Relaxed crystal structures

W2CoNiSi2 (Amm2), relaxed in r2SCAN:
{"group": "Amm2", "cell": {"a": 7.656, "b": 4.698, "c": 8.037}, "sites": [["W", "4c", 0.1835, 0, 0.333], ["W", "4c", 0.3116, 0, 0.6716], ["Si", "4c", 0.2474, 0, 0.0011], ["Si", "2a", 0, 0, 0.815], ["Si", "2b", 0.5, 0, 0.1891], ["Co", "4d", 0, 0.2507, 0.076], ["Ni", "4e", 0.5, 0.2498, 0.9287]]}

W4Fe3Co2Si3 (Amm2), relaxed in r2SCAN:
{"group": "Amm2", "cell": {"a": 7.677, "b": 4.703, "c": 8.137}, "sites": [["W", "4c", 0.1877, 0, 0.331], ["W", "4c", 0.3145, 0, 0.6676], ["Si", "4c", 0.2564, 0, -0.0011], ["Si", "2a", 0, 0, 0.8172], ["Fe", "2b", 0.5, 0, 0.1751], ["Fe", "4d", 0, 0.2498, 0.0748], ["Co", "4e", 0.5, 0.2549, 0.9179]]}

Re2FeCoSi2 (Ama2), relaxed in r2SCAN:
{"group": "Ama2", "cell": {"a": 7.495, "b": 7.886, "c": 4.715}, "sites": [["Re", "8c", 0.0654, 0.3351, 0], ["Fe", "4b", 0.25, 0.5757, 0.2452], ["Co", "4b", 0.25, 0.5731, 0.7479], ["Si", "4a", 0, 0, -0.0021], ["Si", "4b", 0.25, 0.8137, -0.0052]]}

WReCo2Si2 (Imm2), relaxed in r2SCAN:
{"group": "Imm2", "cell": {"a": 4.683, "b": 4.699, "c": 6.416}, "sites": [["W", "2a", 0, 0, 0.625], ["Re", "2b", 0, 0.5, 0.3774], ["Co", "4c", 0.2506, 0, 0.2578], ["Si", "4d", 0, 0.2496, 0.0076]]}
